Relaxed structures from a DFT study of Rh on W's site at the 1/2⟨111⟩ screw dislocation in W (Im-3m)

They can include metastable forms and reference structures, such as a clean host or a free molecule. Learned potentials proposed many of the starting structures, and made any amorphous part.

The defect in the dipole's cell (RhW692), relaxed in PBEsol with the first 510 atoms held:
693
Lattice="27.0911 -24.573 1.3645 27.0911 24.573 -1.3645 0 0 8.1959" pbc="T T T"
W 27.739 21.22 -1.048
W 14.846 12.286 -0.56
W 38.057 12.286 -0.622
W 18.725 10.058 -0.394
W 34.188 10.056 -0.444
W 18.725 14.513 -0.394
W 34.188 14.516 -0.444
W 18.73 5.598 -0.292
W 22.596 7.825 -0.271
W 30.321 7.82 -0.297
W 26.46 10.053 -0.285
W 22.595 12.285 -0.315
W 30.324 12.285 -0.341
W 26.46 14.517 -0.285
W 22.596 16.746 -0.27
W 30.321 16.75 -0.297
W 30.312 3.35 -0.165
W 26.457 5.587 -0.202
W 26.457 18.983 -0.201
W 30.312 21.222 -0.164
W 18.73 1.13 -0.056
W 9.648 3.382 -0.082
W 22.593 3.359 -0.137
W 44.512 5.593 -0.102
W 26.447 1.117 -0.048
W 26.448 23.455 -0.047
W 40.648 3.377 0.072
W 9.663 7.834 0.073
W 34.16 -3.37 0.227
W 14.889 -1.138 0.218
W 38.027 -1.144 0.23
W 40.638 7.83 0.151
W 47.11 -3.366 0.29
W 13.558 5.616 0.33
W 13.552 10.061 0.293
W 4.501 -1.111 0.377
W 43.255 -1.134 0.372
W 50.966 -1.122 0.412
W 36.764 5.599 0.416
W 36.767 10.057 0.356
W 36.767 14.515 0.355
W 14.84 -5.6 0.491
W 8.349 1.134 0.536
W 47.103 1.11 0.531
W 17.436 7.83 0.506
W 32.897 7.823 0.546
W 17.432 12.285 0.46
W 32.9 12.285 0.502
W 32.897 16.749 0.546
W 38.052 -10.062 0.614
W 38.046 -5.617 0.577
W 4.494 3.365 0.618
W 21.306 10.056 0.584
W 29.036 10.053 0.603
W 25.172 12.285 0.616
W 21.306 14.514 0.584
W 29.035 14.518 0.603
W 13.577 1.143 0.677
W 36.715 1.137 0.689
W 17.444 3.369 0.681
W 32.885 3.353 0.693
W 21.307 5.595 0.679
W 29.031 5.586 0.688
W 25.172 7.822 0.658
W 25.172 16.748 0.659
W 21.307 18.976 0.68
W 29.031 18.985 0.689
W 10.966 -7.831 0.756
W 41.941 -7.835 0.835
W 10.956 -3.378 0.835
W 25.167 3.355 0.781
W 43.236 3.365 0.773
W 25.166 21.217 0.783
W 21.302 1.125 0.865
W 29.02 1.113 0.852
W 8.365 5.604 0.854
W 43.219 7.826 0.924
W 7.092 -5.594 1.009
W 41.956 -3.383 0.989
W 17.446 -1.116 1.026
W 32.874 -1.131 0.963
W 45.821 -5.601 1.074
W 39.346 1.143 1.141
W 12.257 3.415 1.137
W 39.347 5.603 1.138
W 12.257 7.837 1.137
W 39.348 10.059 1.138
W 32.874 -18.973 1.198
W 49.684 -3.36 1.23
W 7.067 -1.116 1.246
W 36.739 -3.383 1.285
W 45.821 -1.131 1.311
W 16.141 10.059 1.327
W 35.477 12.286 1.317
W 16.141 14.512 1.328
W 36.754 -7.834 1.438
W 13.556 -3.378 1.437
W 3.211 1.126 1.408
W 49.675 1.114 1.422
W 16.149 5.603 1.419
W 35.477 7.826 1.351
W 35.476 16.746 1.351
W 13.547 -12.287 1.528
W 36.758 -12.287 1.467
W 13.547 -7.831 1.515
W 35.459 3.365 1.501
W 20.017 7.828 1.501
W 23.884 10.054 1.53
W 31.611 10.053 1.461
W 20.015 12.285 1.454
W 27.748 12.285 1.518
W 23.884 14.516 1.531
W 31.611 14.518 1.461
W 20.017 16.743 1.502
W 10.935 1.141 1.594
W 41.98 1.137 1.584
W 7.069 3.37 1.591
W 45.81 3.354 1.582
W 23.882 5.591 1.617
W 31.605 5.588 1.551
W 27.747 7.82 1.56
W 27.747 16.75 1.561
W 23.882 18.98 1.618
W 31.605 18.983 1.552
W 40.643 -10.062 1.658
W 40.648 -5.617 1.696
W 16.163 1.133 1.737
W 31.592 1.111 1.744
W 20.019 3.365 1.655
W 27.739 3.351 1.683
W 27.739 21.22 1.684
W 9.673 -5.6 1.781
W 23.876 1.121 1.778
W 27.728 -23.452 1.859
W 44.527 -7.831 1.871
W 35.441 -1.134 1.903
W 10.956 5.617 1.943
W 41.931 5.599 1.859
W 41.928 10.058 1.919
W 23.865 -21.221 1.955
W 44.535 -3.37 2.048
W 40.669 -1.142 2.046
W 5.793 -3.355 2.058
W 16.145 -3.365 2.138
W 9.624 -1.138 2.056
W 38.057 7.83 2.124
W 38.057 12.286 2.11
W 35.455 -5.603 2.22
W 1.929 -1.114 2.218
W 48.393 -1.127 2.232
W 38.048 3.378 2.202
W 14.85 7.834 2.201
W 14.846 12.286 2.172
W 35.463 -14.513 2.311
W 5.783 1.13 2.329
W 52.247 1.117 2.321
W 18.725 10.058 2.338
W 34.188 10.056 2.288
W 18.725 14.513 2.338
W 34.188 14.516 2.288
W 44.537 1.116 2.394
W 14.865 3.382 2.354
W 48.383 3.351 2.439
W 18.73 5.598 2.44
W 34.182 5.592 2.377
W 30.321 7.82 2.435
W 26.46 10.053 2.447
W 22.595 12.285 2.417
W 30.324 12.285 2.391
W 26.46 14.517 2.447
W 30.321 16.75 2.435
W 39.348 -12.287 2.501
W 12.256 -10.059 2.502
W 39.347 -7.838 2.502
W 12.257 -5.603 2.502
W 39.347 -3.416 2.502
W 12.258 -1.144 2.499
W 26.457 5.587 2.53
W 22.596 7.825 2.461
W 22.596 16.746 2.462
W 26.457 18.983 2.531
W 34.158 1.115 2.613
W 9.648 3.382 2.65
W 22.593 3.359 2.595
W 30.312 3.35 2.567
W 44.512 5.593 2.63
W 30.312 21.222 2.568
W 18.73 1.13 2.676
W 26.447 1.117 2.684
W 26.448 23.455 2.685
W 43.239 -5.604 2.786
W 40.648 3.377 2.804
W 9.663 7.834 2.805
W 26.437 -21.217 2.856
W 8.368 -3.366 2.867
W 40.638 7.83 2.883
W 34.16 -3.37 2.959
W 47.11 -3.366 3.022
W 14.889 -1.138 2.95
W 38.027 -1.144 2.962
W 13.552 10.061 3.025
W 34.168 -16.743 3.132
W 4.501 -1.111 3.109
W 43.255 -1.134 3.104
W 50.966 -1.122 3.144
W 13.558 5.616 3.062
W 36.764 5.599 3.148
W 36.767 10.057 3.088
W 36.767 14.515 3.087
W 14.84 -5.6 3.223
W 17.436 7.83 3.238
W 17.432 12.285 3.192
W 32.9 12.285 3.234
W 38.052 -14.512 3.345
W 38.052 -10.062 3.346
W 38.046 -5.617 3.309
W 8.349 1.134 3.268
W 47.103 1.11 3.263
W 32.897 7.823 3.278
W 21.306 10.056 3.316
W 29.036 10.053 3.335
W 25.172 12.285 3.348
W 21.306 14.514 3.316
W 29.035 14.518 3.335
W 32.897 16.749 3.278
W 13.577 1.143 3.409
W 36.715 1.138 3.421
W 4.494 3.365 3.35
W 17.444 3.369 3.413
W 32.885 3.353 3.425
W 21.307 5.595 3.411
W 29.031 5.586 3.42
W 25.172 7.822 3.39
W 25.172 16.748 3.391
W 21.307 18.976 3.412
W 29.031 18.985 3.421
W 10.966 -7.831 3.488
W 25.167 3.355 3.513
W 43.236 3.365 3.505
W 25.166 21.217 3.515
W 41.941 -7.835 3.567
W 10.956 -3.378 3.567
W 21.302 1.125 3.597
W 29.02 1.113 3.584
W 8.365 5.604 3.586
W 7.092 -5.594 3.741
W 41.956 -3.383 3.721
W 32.874 -1.131 3.695
W 43.219 7.826 3.656
W 29.011 -21.213 3.774
W 45.821 -5.601 3.806
W 17.446 -1.116 3.758
W 32.874 -18.973 3.93
W 39.346 1.143 3.873
W 12.257 3.415 3.869
W 39.347 5.603 3.87
W 12.257 7.837 3.869
W 39.348 10.059 3.87
W 36.739 -3.383 4.017
W 49.684 -3.36 3.962
W 7.067 -1.116 3.978
W 45.821 -1.131 4.042
W 35.477 12.286 4.049
W 3.211 1.126 4.14
W 35.477 7.826 4.083
W 16.141 10.059 4.059
W 16.141 14.512 4.06
W 35.476 16.746 4.083
W 36.758 -12.287 4.199
W 13.547 -7.831 4.247
W 36.754 -7.834 4.17
W 13.556 -3.378 4.169
W 49.675 1.114 4.154
W 35.459 3.365 4.233
W 16.149 5.603 4.151
W 20.017 7.828 4.233
W 31.611 10.053 4.193
W 20.015 12.285 4.186
W 31.611 14.518 4.193
W 20.017 16.743 4.234
W 13.547 -12.287 4.26
W 10.935 1.141 4.326
W 41.98 1.137 4.316
W 7.069 3.37 4.323
W 45.811 3.354 4.314
W 23.882 5.591 4.349
W 31.605 5.588 4.283
W 27.747 7.82 4.292
W 23.884 10.054 4.262
W 27.748 12.285 4.25
W 23.884 14.516 4.263
W 27.747 16.75 4.293
W 31.605 18.983 4.283
W 40.643 -10.062 4.39
W 40.648 -5.617 4.428
W 20.019 3.365 4.387
W 27.739 3.351 4.415
W 23.882 18.98 4.35
W 27.739 21.22 4.416
W 9.673 -5.6 4.513
W 16.163 1.133 4.469
W 23.876 1.121 4.51
W 31.592 1.111 4.475
W 27.728 -23.452 4.591
W 44.527 -7.831 4.603
W 35.441 -1.134 4.635
W 41.931 5.599 4.591
W 23.865 -21.221 4.687
W 10.956 5.617 4.675
W 41.928 10.058 4.651
W 5.793 -3.355 4.79
W 44.535 -3.37 4.78
W 9.624 -1.138 4.788
W 40.669 -1.142 4.778
W 38.057 12.286 4.842
W 16.145 -3.365 4.87
W 38.048 3.378 4.934
W 14.85 7.834 4.933
W 38.057 7.83 4.856
W 14.846 12.286 4.904
W 35.463 -14.513 5.043
W 35.455 -5.603 4.952
W 1.929 -1.114 4.95
W 48.393 -1.127 4.964
W 34.188 10.056 5.02
W 34.188 14.516 5.02
W 5.783 1.13 5.061
W 44.537 1.116 5.126
W 52.247 1.117 5.053
W 14.865 3.382 5.086
W 34.182 5.592 5.109
W 18.725 10.058 5.07
W 22.595 12.285 5.149
W 30.324 12.285 5.123
W 18.725 14.513 5.07
W 39.348 -12.287 5.233
W 12.256 -10.059 5.234
W 39.347 -7.838 5.234
W 12.257 -5.603 5.234
W 39.347 -3.416 5.234
W 12.258 -1.144 5.231
W 48.383 3.351 5.171
W 18.73 5.598 5.172
W 22.596 7.825 5.193
W 30.321 7.82 5.167
W 26.46 10.053 5.179
W 26.46 14.517 5.179
W 22.596 16.746 5.194
W 30.321 16.75 5.167
W 34.158 1.115 5.345
W 22.593 3.359 5.327
W 30.312 3.35 5.299
W 26.457 5.587 5.262
W 26.457 18.983 5.263
W 30.312 21.222 5.3
W 18.73 1.13 5.408
W 26.447 1.117 5.416
W 9.648 3.382 5.382
W 44.512 5.593 5.362
W 26.448 23.455 5.417
W 43.239 -5.604 5.518
W 40.648 3.377 5.536
W 9.663 7.834 5.537
W 26.437 -21.217 5.588
W 8.368 -3.366 5.599
W 40.638 7.83 5.615
W 34.16 -3.37 5.691
W 14.889 -1.138 5.682
W 38.027 -1.144 5.694
W 47.11 -3.366 5.754
W 4.501 -1.111 5.841
W 43.255 -1.134 5.836
W 13.558 5.616 5.794
W 13.552 10.061 5.757
W 36.767 10.057 5.819
W 36.767 14.515 5.819
W 34.168 -16.743 5.864
W 50.966 -1.122 5.876
W 36.764 5.599 5.88
W 17.432 12.285 5.924
W 14.84 -5.6 5.955
W 38.046 -5.617 6.041
W 8.349 1.134 6
W 47.103 1.11 5.995
W 17.436 7.83 5.97
W 32.897 7.823 6.01
W 21.306 10.056 6.048
W 32.9 12.285 5.966
W 21.306 14.514 6.048
W 32.897 16.749 6.01
W 38.052 -14.512 6.077
W 38.052 -10.062 6.078
W 13.577 1.143 6.141
W 4.494 3.365 6.082
W 17.444 3.369 6.145
W 21.307 5.595 6.143
W 25.172 7.822 6.122
W 29.036 10.053 6.067
W 25.172 12.285 6.08
W 29.035 14.518 6.067
W 25.172 16.748 6.123
W 21.307 18.976 6.144
W 10.966 -7.831 6.22
W 36.715 1.138 6.153
W 25.167 3.355 6.245
W 32.885 3.353 6.157
W 43.236 3.365 6.237
W 29.031 5.586 6.152
W 29.031 18.985 6.153
W 25.166 21.217 6.247
W 41.941 -7.835 6.299
W 10.956 -3.378 6.299
W 21.302 1.125 6.329
W 29.02 1.113 6.316
W 8.365 5.604 6.318
W 32.874 -1.131 6.427
W 43.219 7.826 6.388
W 29.011 -21.213 6.506
W 7.092 -5.594 6.473
W 45.821 -5.601 6.538
W 41.956 -3.383 6.453
W 17.446 -1.116 6.49
W 39.346 1.143 6.604
W 12.257 3.415 6.601
W 39.347 5.603 6.602
W 12.257 7.837 6.601
W 39.348 10.059 6.602
W 32.874 -18.973 6.662
W 36.739 -3.383 6.749
W 49.684 -3.36 6.693
W 7.067 -1.116 6.71
W 45.821 -1.131 6.774
W 35.477 7.826 6.815
W 16.141 10.059 6.791
W 35.477 12.286 6.781
W 16.141 14.512 6.792
W 35.476 16.746 6.815
W 36.758 -12.287 6.931
W 36.754 -7.834 6.902
W 13.556 -3.378 6.901
W 3.211 1.126 6.872
W 49.675 1.114 6.886
W 16.149 5.603 6.883
W 31.611 10.053 6.925
W 20.015 12.285 6.918
W 31.611 14.518 6.926
W 13.547 -12.287 6.992
W 13.547 -7.831 6.979
W 41.98 1.137 7.048
W 35.459 3.365 6.965
W 45.81 3.354 7.046
W 31.605 5.588 7.015
W 20.017 7.828 6.965
W 27.747 7.82 7.024
W 23.884 10.054 6.994
W 27.748 12.285 6.982
W 23.884 14.516 6.995
W 20.017 16.743 6.966
W 27.747 16.75 7.025
W 31.605 18.983 7.016
W 40.643 -10.062 7.122
W 10.935 1.141 7.058
W 7.069 3.37 7.055
W 20.019 3.365 7.119
W 27.739 3.351 7.147
W 23.882 5.591 7.081
W 23.882 18.98 7.082
W 9.673 -5.6 7.245
W 40.648 -5.617 7.16
W 16.163 1.133 7.201
W 23.876 1.121 7.242
W 31.592 1.111 7.208
W 27.728 -23.452 7.323
W 44.527 -7.831 7.335
W 41.931 5.599 7.323
W 23.865 -21.221 7.419
W 35.441 -1.134 7.367
W 10.956 5.617 7.407
W 41.928 10.058 7.383
W 5.793 -3.355 7.522
W 44.535 -3.37 7.512
W 9.624 -1.138 7.52
W 40.669 -1.142 7.51
W 16.145 -3.365 7.602
W 38.057 7.83 7.588
W 35.455 -5.603 7.684
W 1.929 -1.114 7.682
W 48.393 -1.127 7.696
W 38.048 3.378 7.666
W 14.85 7.834 7.665
W 35.463 -14.513 7.775
W 5.783 1.13 7.793
W 52.247 1.117 7.785
W 14.865 3.382 7.819
W 34.182 5.592 7.841
W 44.537 1.116 7.858
W 48.383 3.351 7.903
W 39.348 -12.287 7.966
W 12.256 -10.059 7.966
W 39.347 -7.838 7.966
W 12.257 -5.603 7.966
W 39.347 -3.416 7.966
W 12.258 -1.144 7.963
W 34.158 1.115 8.077
W 43.239 -5.604 8.25
W 26.437 -21.217 8.32
W 8.368 -3.366 8.331
W 34.168 -16.743 8.596
W 38.052 -14.512 8.809
W 29.011 -21.213 9.238
W 18.72 -3.355 0.215
W 47.091 5.591 0.723
W 29.011 -3.36 1.042
W 25.157 -1.118 0.955
W 25.147 -18.984 1.108
W 25.147 -5.594 1.105
W 21.292 -3.351 1.071
W 21.283 -16.751 1.205
W 29.009 -16.747 1.177
W 25.144 -14.512 1.192
W 21.285 -12.283 1.25
W 29.006 -12.284 1.223
Rh 25.16 -10.054 1.191
W 21.286 -7.823 1.204
W 29.003 -7.829 1.177
W 32.873 -5.599 1.199
W 32.879 -14.514 1.301
W 32.88 -10.059 1.302
W 17.421 -5.593 1.262
W 17.416 -14.516 1.351
W 17.417 -10.057 1.35
W 20.013 -1.113 1.895
W 27.728 -1.123 1.86
W 27.721 -18.98 2.021
W 27.72 -5.594 2.02
W 23.866 -3.354 1.954
W 31.585 -3.367 1.983
W 23.859 -16.748 2.078
W 31.586 -16.743 2.137
W 27.72 -14.516 2.109
W 23.845 -12.303 2.129
W 27.745 -10.058 2.116
W 23.843 -7.803 2.082
W 31.585 -7.829 2.137
W 20 -5.59 2.087
W 19.995 -14.516 2.178
W 31.588 -12.286 2.185
W 19.995 -10.054 2.179
W 16.128 -12.286 2.321
W 35.462 -10.06 2.311
W 16.129 -7.827 2.288
W 22.584 -1.114 2.787
W 30.302 -1.127 2.774
W 18.719 -3.354 2.947
W 26.437 -3.359 2.856
W 22.573 -18.986 2.951
W 30.296 -18.976 2.96
W 26.432 -16.746 2.98
W 22.566 -14.522 3.04
W 26.418 -12.262 3.004
W 22.597 -10.053 3.018
W 26.415 -7.853 2.956
W 22.571 -5.583 2.951
W 30.294 -5.598 2.958
W 18.707 -16.75 3.094
W 30.296 -14.514 3.055
W 18.707 -12.285 3.138
W 30.305 -10.057 3.059
W 18.709 -7.824 3.093
W 34.169 -7.831 3.134
W 34.173 -12.286 3.18
W 14.838 -10.058 3.284
W 47.091 5.59 3.455
W 25.157 -1.119 3.686
W 25.147 -18.983 3.84
W 25.148 -5.592 3.838
W 21.294 -3.354 3.804
W 29.01 -3.361 3.775
W 21.285 -16.748 3.938
W 29.008 -16.746 3.909
W 25.145 -14.515 3.925
W 25.144 -10.057 3.941
W 21.284 -7.823 3.936
W 29.005 -7.827 3.909
W 32.873 -5.6 3.931
W 32.878 -14.513 4.033
W 21.282 -12.284 3.982
W 29.008 -12.287 3.956
W 32.876 -10.059 4.034
W 17.423 -5.593 3.994
W 17.417 -14.516 4.083
W 17.418 -10.056 4.083
W 20.013 -1.112 4.627
W 27.728 -1.124 4.592
W 27.715 -5.603 4.746
W 23.866 -3.353 4.686
W 31.584 -3.367 4.716
W 27.721 -18.979 4.753
W 23.858 -16.75 4.811
W 27.715 -14.508 4.835
W 27.718 -10.056 4.838
W 23.859 -7.825 4.806
W 19.999 -5.589 4.819
W 31.586 -16.743 4.87
W 19.994 -14.518 4.911
W 23.857 -12.284 4.852
W 31.59 -12.286 4.918
W 20.004 -10.054 4.905
W 31.586 -7.829 4.871
W 35.462 -10.06 5.043
W 16.129 -7.827 5.02
W 16.129 -12.286 5.054
W 22.585 -1.116 5.518
W 30.302 -1.127 5.506
W 26.438 -3.357 5.587
W 22.574 -18.984 5.683
W 30.296 -18.975 5.692
W 26.433 -16.748 5.712
W 26.431 -7.825 5.711
W 22.578 -5.596 5.686
W 30.296 -5.596 5.69
W 18.72 -3.355 5.678
W 18.708 -16.748 5.825
W 22.574 -14.508 5.774
W 30.298 -14.515 5.786
W 26.431 -12.284 5.758
W 22.572 -10.053 5.771
W 30.287 -10.057 5.792
W 18.708 -7.824 5.825
W 18.706 -12.286 5.869
W 34.17 -12.286 5.911
W 34.166 -7.831 5.865
W 14.838 -10.058 6.016
W 47.091 5.59 6.187
W 25.157 -1.119 6.419
W 21.292 -3.352 6.535
W 29.009 -3.363 6.505
W 25.148 -18.982 6.573
W 29.007 -16.744 6.64
W 25.145 -10.053 6.638
W 29.006 -7.828 6.64
W 25.146 -5.591 6.569
W 21.284 -16.75 6.669
W 25.143 -14.515 6.656
W 21.283 -12.285 6.713
W 29.009 -12.284 6.686
W 21.285 -7.821 6.667
W 17.423 -5.593 6.727
W 32.872 -5.599 6.663
W 17.417 -14.516 6.815
W 32.878 -14.514 6.765
W 17.419 -10.057 6.814
W 32.879 -10.059 6.765
W 27.729 -1.122 7.324
W 23.865 -3.355 7.418
W 31.585 -3.365 7.447
W 20.013 -1.112 7.359
W 27.722 -18.981 7.485
W 23.858 -16.748 7.543
W 27.724 -5.587 7.48
W 31.587 -16.745 7.601
W 19.996 -14.517 7.643
W 27.723 -14.522 7.569
W 23.872 -12.257 7.607
W 31.587 -12.285 7.65
W 19.989 -10.054 7.641
W 27.689 -10.056 7.593
W 23.87 -7.846 7.559
W 31.584 -7.83 7.602
W 20.001 -5.59 7.551
W 16.127 -12.286 7.785
W 35.463 -10.06 7.775
W 16.127 -7.827 7.752
W 30.301 -1.128 8.238
W 26.436 -3.358 8.32
W 22.585 -1.115 8.251
W 22.574 -18.985 8.415
W 30.296 -18.975 8.424
W 26.432 -16.747 8.445
W 26.442 -7.802 8.433
W 22.574 -5.588 8.412
W 30.295 -5.598 8.423
W 22.57 -14.516 8.5
W 30.297 -14.514 8.519
W 26.444 -12.308 8.481
W 22.549 -10.052 8.495
W 30.297 -10.057 8.519
W 18.708 -16.748 8.558
W 18.707 -12.286 8.602
W 34.171 -12.286 8.643
W 18.709 -7.823 8.557
W 34.167 -7.83 8.597
W 14.839 -10.058 8.747
